Relaxed crystal structures

Sr3Ni2In3 (C2/m), relaxed in r2SCAN:
{"group": "C2/m", "cell": {"a": 18.39, "b": 4.251, "c": 5.65, "beta": 100.19}, "sites": [["Sr", "2a", 0, 0, 0], ["Sr", "4i", 0.1602, 0, 0.5739], ["Ni", "4i", 0.2267, 0, 0.0775], ["In", "2d", 0, 0.5, 0.5], ["In", "4i", 0.3523, 0, 0.9292]]}

Hf3Zr3Ni2 (Amm2), relaxed in r2SCAN:
{"group": "Amm2", "cell": {"a": 9.044, "b": 3.213, "c": 10.769}, "sites": [["Zr", "2a", 0, 0, 0.424], ["Zr", "4c", 0.1988, 0, 0.1363], ["Ni", "2a", 0, 0, 0.7312], ["Hf", "2b", 0.5, 0, 0.5804], ["Hf", "4c", 0.3058, 0, 0.8704], ["Ni", "2b", 0.5, 0, 0.2764]]}

Sc3Zr3Ni2 (Amm2), relaxed in r2SCAN:
{"group": "Amm2", "cell": {"a": 8.893, "b": 3.291, "c": 11.092}, "sites": [["Zr", "2a", 0, 0, 0.424], ["Zr", "4c", 0.1879, 0, 0.1296], ["Ni", "2a", 0, 0, 0.7286], ["Sc", "2b", 0.5, 0, 0.5696], ["Sc", "4c", 0.3116, 0, 0.8566], ["Ni", "2b", 0.5, 0, 0.2522]]}

Sc3Zr3Ni2 (Amm2), relaxed in BEEF-vdW:
{"group": "Amm2", "cell": {"a": 8.839, "b": 3.293, "c": 11.117}, "sites": [["Zr", "2a", 0, 0, 0.424], ["Zr", "4c", 0.1938, 0, 0.1226], ["Ni", "2a", 0, 0, 0.7244], ["Sc", "2b", 0.5, 0, 0.5573], ["Sc", "4c", 0.3082, 0, 0.8512], ["Ni", "2b", 0.5, 0, 0.2444]]}

Lu3Y3Ni2 (Pmc21), relaxed in r2SCAN:
{"group": "Pmc2_1", "cell": {"a": 9.58, "b": 6.222, "c": 6.759}, "sites": [["Y", "2a", 0, 0.607, 0.03], ["Y", "4c", 0.1889, 0.0697, 0.1668], ["Ni", "2a", 0, 0.1916, 0.8817], ["Lu", "2b", 0.5, 0.8884, 0.9605], ["Lu", "4c", 0.3225, 0.433, 0.819], ["Ni", "2b", 0.5, 0.3009, 0.105]]}

Lu3Y3Ni2 (Amm2), relaxed in r2SCAN:
{"group": "Amm2", "cell": {"a": 9.512, "b": 3.551, "c": 12.035}, "sites": [["Y", "2a", 0, 0, 0.42], ["Y", "4c", 0.1835, 0, 0.1417], ["Ni", "2a", 0, 0, 0.7438], ["Lu", "2b", 0.5, 0, 0.5828], ["Lu", "4c", 0.3259, 0, 0.8628], ["Ni", "2b", 0.5, 0, 0.2572]]}

Y3Sc3Ni2 (Pmc21), relaxed in r2SCAN:
{"group": "Pmc2_1", "cell": {"a": 9.376, "b": 6.086, "c": 6.6}, "sites": [["Y", "2a", 0, 0.6079, 0.03], ["Y", "4c", 0.1981, 0.0684, 0.1691], ["Ni", "2a", 0, 0.1851, 0.8873], ["Sc", "2b", 0.5, 0.8763, 0.9631], ["Sc", "4c", 0.3294, 0.4393, 0.8141], ["Ni", "2b", 0.5, 0.2921, 0.0947]]}

Sc3Zr3Ni2 (Cm), relaxed in r2SCAN:
{"group": "Cm", "cell": {"a": 11.095, "b": 3.289, "c": 8.867, "beta": 93.23}, "sites": [["Zr", "2a", 0.424, 0, 0], ["Sc", "2a", 0.1272, 0, 0.2045], ["Zr", "2a", 0.1349, 0, 0.8316], ["Ni", "2a", 0.7346, 0, 0.0291], ["Sc", "2a", 0.57, 0, 0.5268], ["Sc", "2a", 0.8614, 0, 0.3207], ["Zr", "2a", 0.8539, 0, 0.7006], ["Ni", "2a", 0.2541, 0, 0.4977]]}

Sc3Zr3Ni2H (Cm), relaxed in r2SCAN:
{"group": "Cm", "cell": {"a": 11.122, "b": 3.275, "c": 8.946, "beta": 91.91}, "sites": [["Zr", "2a", 0.424, 0, 0], ["Sc", "2a", 0.1239, 0, 0.2039], ["Zr", "2a", 0.1381, 0, 0.8291], ["Ni", "2a", 0.7329, 0, 0.025], ["Sc", "2a", 0.5755, 0, 0.5162], ["Sc", "2a", 0.8601, 0, 0.3201], ["Zr", "2a", 0.864, 0, 0.7051], ["Ni", "2a", 0.2701, 0, 0.5114], ["H", "2a", 0.0282, 0, 0.3948]]}

Lu3Zr3Ni2 (Amm2), relaxed in r2SCAN:
{"group": "Amm2", "cell": {"a": 9.14, "b": 3.375, "c": 11.292}, "sites": [["Zr", "2a", 0, 0, 0.424], ["Zr", "4c", 0.1783, 0, 0.1272], ["Ni", "2a", 0, 0, 0.7246], ["Lu", "2b", 0.5, 0, 0.5722], ["Lu", "4c", 0.305, 0, 0.8545], ["Ni", "2b", 0.5, 0, 0.2528]]}

Sc3Zr3Ni2 (Pmc21), relaxed in r2SCAN:
{"group": "Pmc2_1", "cell": {"a": 9.031, "b": 5.836, "c": 6.204}, "sites": [["Zr", "2a", 0, 0.6089, 0.03], ["Zr", "4c", 0.1878, 0.0734, 0.1978], ["Ni", "2a", 0, 0.1825, 0.907], ["Sc", "2b", 0.5, 0.8961, 0.9891], ["Sc", "4c", 0.3107, 0.4289, 0.8393], ["Ni", "2b", 0.5, 0.3093, 0.1297]]}
